Relaxed surfaces of Ni2AlO4 (Fd-3m)

Miller indices refer to the conventional cell with roughly a = 8.1 Å. A slab's termination, or an adsorbate's site, needn't be the most stable one. Unless it was free, the lattice is the bulk crystal's, which may come from another functional.

A (100) slab with N added as an adsorbate (Al12NNi24O48, net moment 31 μB), relaxed in RPBE with the first 43 atoms held:
85
Lattice="8.2451 0 0 0 8.2451 0 0 0 26.3476" pbc="T T F"
O 1.927 3.991 6.337
O 4.257 6.315 6.337
O 2.115 0.143 6.628
O 4.069 1.919 6.628
O 6.327 4.177 6.621
O 8.102 6.129 6.621
Ni 2.111 2.073 6.746
Ni 0.01 4.176 6.749
Ni 6.174 6.131 6.749
Ni 4.073 8.233 6.746
O 0.215 2.283 6.884
O 5.969 8.024 6.884
Al 3.092 5.153 6.98
Al 5.246 3.003 7.522
Al 0.938 7.303 7.522
O 4.039 4.207 8.241
O 2.145 6.1 8.241
O 8.205 0.03 8.699
O 6.224 2.031 8.699
Ni 0.009 2.078 8.751
O 2.042 2.09 8.83
O 0.022 4.119 8.839
O 6.162 6.187 8.839
O 4.141 8.216 8.83
Ni 6.174 8.229 8.751
Ni 1.98 4.052 8.982
Ni 4.204 6.255 8.982
Al 3.092 1.031 9.847
Al 7.214 5.153 9.885
O 6.221 0.017 10.787
O 8.208 2.044 10.787
O 4.152 2.127 10.83
Ni 6.172 2.078 10.827
Ni 0.012 8.228 10.827
O 2.031 8.179 10.83
O 6.138 4.104 10.9
O 0.046 6.202 10.9
Ni 4.111 4.143 10.974
O 2.084 4.167 10.957
O 4.099 6.139 10.957
Ni 2.073 6.164 10.974
Al 0.968 3.092 11.924
Al 5.216 7.214 11.924
Ni 2.055 0.043 12.867
O 4.086 0.06 12.863
Ni 4.089 2.058 12.871
O 6.116 2.073 12.939
O 0.047 8.243 12.94
O 2.069 2.034 12.966
O 4.132 4.054 13.018
Ni 6.159 4.11 13.011
Ni 0.01 6.215 13.015
O 2.034 6.272 13.007
O 8.201 4.151 13.057
O 6.214 6.178 13.057
Al 7.209 1.04 13.954
Al 3.068 5.156 13.992
Ni 4.233 8.13 14.791
Ni 1.991 2.12 15.032
O 8.237 2.098 14.99
O 1.985 4.12 14.995
O 4.131 6.196 15.016
O 6.169 8.231 15.004
Ni 8.231 4.133 15.056
O 6.208 4.152 15.136
Ni 6.188 6.194 15.085
O 8.231 6.195 15.134
O 2.194 0.083 15.614
O 4.047 1.943 15.604
Al 5.209 3.184 16.328
Al 0.946 7.172 16.333
Al 3.256 0.885 16.868
O 0.063 4.053 16.926
O 6.035 6.341 16.952
Ni 6.214 0.01 17.107
Ni 8.13 2.119 17.068
N 1.716 2.407 17.094
Ni 2.001 4.24 17.072
Ni 4.118 6.16 17.107
O 8.102 0.119 17.189
O 4.01 4.271 17.172
O 6.222 1.986 17.255
O 2.139 6.148 17.258
O 4.381 7.994 17.544
O 2.357 1.769 18.133

A (100) slab with N added as an adsorbate (Al12NNi24O48, net moment 25.5 μB), relaxed in RPBE with the first 43 atoms held:
85
Lattice="8.2451 0 0 0 8.2451 0 0 0 26.3476" pbc="T T F"
O 1.927 3.991 6.337
O 4.257 6.315 6.337
O 2.115 0.143 6.628
O 4.069 1.919 6.628
O 6.327 4.177 6.621
O 8.102 6.129 6.621
Ni 2.111 2.073 6.746
Ni 0.01 4.176 6.749
Ni 6.174 6.131 6.749
Ni 4.073 8.233 6.746
O 0.215 2.283 6.884
O 5.969 8.024 6.884
Al 3.092 5.153 6.98
Al 5.246 3.003 7.522
Al 0.938 7.303 7.522
O 4.039 4.207 8.241
O 2.145 6.1 8.241
O 8.205 0.03 8.699
O 6.224 2.031 8.699
Ni 0.009 2.078 8.751
O 2.042 2.09 8.83
O 0.022 4.119 8.839
O 6.162 6.187 8.839
O 4.141 8.216 8.83
Ni 6.174 8.229 8.751
Ni 1.98 4.052 8.982
Ni 4.204 6.255 8.982
Al 3.092 1.031 9.847
Al 7.214 5.153 9.885
O 6.221 0.017 10.787
O 8.208 2.044 10.787
O 4.152 2.127 10.83
Ni 6.172 2.078 10.827
Ni 0.012 8.228 10.827
O 2.031 8.179 10.83
O 6.138 4.104 10.9
O 0.046 6.202 10.9
Ni 4.111 4.143 10.974
O 2.084 4.167 10.957
O 4.099 6.139 10.957
Ni 2.073 6.164 10.974
Al 0.968 3.092 11.924
Al 5.216 7.214 11.924
Ni 2.109 0.005 12.89
O 2.104 1.989 12.913
Ni 4.18 2.006 12.915
O 4.215 4.044 13.034
Ni 6.227 4.136 12.98
O 8.174 4.206 12.954
O 1.948 6.211 12.957
Ni 8.216 6.198 12.991
O 0.094 8.236 13.01
O 4.177 8.226 13.033
O 6.199 2.108 13.06
O 6.162 6.204 13.1
Al 2.963 5.003 13.917
Al 7.339 1.118 14.113
Ni 5.07 7.267 14.588
Ni 1.972 1.919 14.913
O 2.047 3.864 14.923
O 3.556 6.194 15.074
O 0.05 2.234 15.153
O 6.577 8.165 15.216
Ni 0.319 4.153 15.544
O 0.612 6.114 15.616
O 6.759 4.527 15.996
O 2.412 0.349 16.082
Al 2.229 6.803 16.145
O 4.575 2.347 16.247
Ni 6.998 6.496 16.165
Al 5.714 3.447 17.025
Al 3.539 1.283 17.183
O 0.87 4.097 17.533
Ni 2.667 4.261 17.842
O 2.744 6.162 17.752
O 4.573 4.575 17.942
Ni 4.613 6.474 17.94
O 4.583 0.113 18.047
O 6.816 2.353 17.999
O 6.444 6.822 17.968
Ni 6.546 0.433 18.136
Ni 0.499 2.335 18.083
O 2.415 2.376 18.131
N 0.07 0.615 18.617
O 0.736 8.052 19.191

A (100) slab with O2H added as an adsorbate (Al12HNi24O50, net moment 33 μB), relaxed in RPBE with the first 43 atoms held:
87
Lattice="8.2451 0 0 0 8.2451 0 0 0 26.3476" pbc="T T F"
O 1.927 3.991 6.337
O 4.257 6.315 6.337
O 2.115 0.143 6.628
O 4.069 1.919 6.628
O 6.327 4.177 6.621
O 8.102 6.129 6.621
Ni 2.111 2.073 6.746
Ni 0.01 4.176 6.749
Ni 6.174 6.131 6.749
Ni 4.073 8.233 6.746
O 0.215 2.283 6.884
O 5.969 8.024 6.884
Al 3.092 5.153 6.98
Al 5.246 3.003 7.522
Al 0.938 7.303 7.522
O 4.039 4.207 8.241
O 2.145 6.1 8.241
O 8.205 0.03 8.699
O 6.224 2.031 8.699
Ni 0.009 2.078 8.751
O 2.042 2.09 8.83
O 0.022 4.119 8.839
O 6.162 6.187 8.839
O 4.141 8.216 8.83
Ni 6.174 8.229 8.751
Ni 1.98 4.052 8.982
Ni 4.204 6.255 8.982
Al 3.092 1.031 9.847
Al 7.214 5.153 9.885
O 6.221 0.017 10.787
O 8.208 2.044 10.787
O 4.152 2.127 10.83
Ni 6.172 2.078 10.827
Ni 0.012 8.228 10.827
O 2.031 8.179 10.83
O 6.138 4.104 10.9
O 0.046 6.202 10.9
Ni 4.111 4.143 10.974
O 2.084 4.167 10.957
O 4.099 6.139 10.957
Ni 2.073 6.164 10.974
Al 0.968 3.092 11.924
Al 5.216 7.214 11.924
Ni 2.102 0.045 12.871
O 4.069 0.036 12.924
O 2.076 1.989 12.919
O 6.179 2.065 12.899
O 0.121 8.237 12.937
Ni 4.146 2.079 12.963
O 4.145 4.1 12.989
Ni 6.176 4.113 12.992
O 8.224 4.151 13.044
Ni 0.015 6.202 12.986
O 6.228 6.187 13.043
O 2.047 6.317 13.013
Al 7.245 1.033 13.928
Al 3.1 5.184 13.984
O 6.172 8.226 14.941
Ni 4.136 0.01 15
O 0.056 2.07 14.963
Ni 2.073 2.061 14.998
Ni 0.014 4.088 15.039
O 2.024 4.092 14.952
O 4.159 6.244 14.99
Ni 6.166 6.215 15.039
O 4.106 2.036 15.099
O 6.227 4.171 15.086
O 8.168 6.128 15.09
O 2.105 0.039 15.771
Al 5.167 3.11 16.146
Al 0.871 7.066 16.304
O 0.164 3.925 16.918
O 6.036 6.395 16.904
Ni 6.198 0.046 17.017
Ni 8.205 2.034 17.012
Ni 2.075 4.114 17.021
Ni 4.094 6.13 17.028
O 6.289 1.995 17.104
O 1.911 2.222 17.127
O 4.021 4.175 17.113
O 4.313 8.146 17.081
O 8.073 0.07 17.184
O 2.074 5.983 17.165
Al 2.738 0.656 17.469
O 2.197 0.082 19.086
O 3.28 1.098 19.449
H 2.738 1.789 19.875

A (100) slab with O2H added as an adsorbate (Al12HNi24O50, net moment 27 μB), relaxed in RPBE with the first 43 atoms held:
87
Lattice="8.2451 0 0 0 8.2451 0 0 0 26.3476" pbc="T T F"
O 1.927 3.991 6.337
O 4.257 6.315 6.337
O 2.115 0.143 6.628
O 4.069 1.919 6.628
O 6.327 4.177 6.621
O 8.102 6.129 6.621
Ni 2.111 2.073 6.746
Ni 0.01 4.176 6.749
Ni 6.174 6.131 6.749
Ni 4.073 8.233 6.746
O 0.215 2.283 6.884
O 5.969 8.024 6.884
Al 3.092 5.153 6.98
Al 5.246 3.003 7.522
Al 0.938 7.303 7.522
O 4.039 4.207 8.241
O 2.145 6.1 8.241
O 8.205 0.03 8.699
O 6.224 2.031 8.699
Ni 0.009 2.078 8.751
O 2.042 2.09 8.83
O 0.022 4.119 8.839
O 6.162 6.187 8.839
O 4.141 8.216 8.83
Ni 6.174 8.229 8.751
Ni 1.98 4.052 8.982
Ni 4.204 6.255 8.982
Al 3.092 1.031 9.847
Al 7.214 5.153 9.885
O 6.221 0.017 10.787
O 8.208 2.044 10.787
O 4.152 2.127 10.83
Ni 6.172 2.078 10.827
Ni 0.012 8.228 10.827
O 2.031 8.179 10.83
O 6.138 4.104 10.9
O 0.046 6.202 10.9
Ni 4.111 4.143 10.974
O 2.084 4.167 10.957
O 4.099 6.139 10.957
Ni 2.073 6.164 10.974
Al 0.968 3.092 11.924
Al 5.216 7.214 11.924
O 3.869 0.058 12.726
Ni 2.017 0.066 12.851
Ni 4.16 2.044 12.87
O 6.241 5.922 12.916
O 2.002 6.364 12.95
O 0.118 0.01 12.975
O 2.051 2.014 12.96
O 6.245 2.159 12.965
Ni 6.206 4.049 12.964
O 0.008 4.146 13.039
O 4.097 4.069 12.992
Ni 8.233 6.195 12.973
Al 3.115 5.276 13.877
O 5.878 8.023 13.928
Al 7.234 0.968 14.067
O 4.283 6.298 14.721
Ni 4.186 8.144 14.776
O 4.066 1.883 14.911
Ni 2.15 2.05 14.875
O 0.302 2.213 14.894
O 6.164 4.032 15.016
Ni 0.039 4.115 15.046
Ni 6.111 6.159 14.956
O 2.004 4.817 15.205
O 8.053 6.044 15.167
O 2.345 7.814 15.575
O 7.207 0.503 15.922
Al 5.037 3.058 16.065
Al 1.317 6.402 16.165
Ni 7.744 2.091 16.628
O 2.28 2.068 16.764
O 5.797 6.538 16.834
Ni 5.692 0.126 16.952
O 0.227 3.813 16.97
Ni 2.179 3.901 17.08
O 4.072 4.176 17.082
Al 2.553 0.38 17.189
O 5.904 2.016 17.252
Ni 4.09 6.066 17.376
O 2.204 5.679 17.631
O 0.945 7.873 17.65
O 4.046 7.939 17.88
H 1.309 6.597 19.016
O 0.87 7.48 19.08
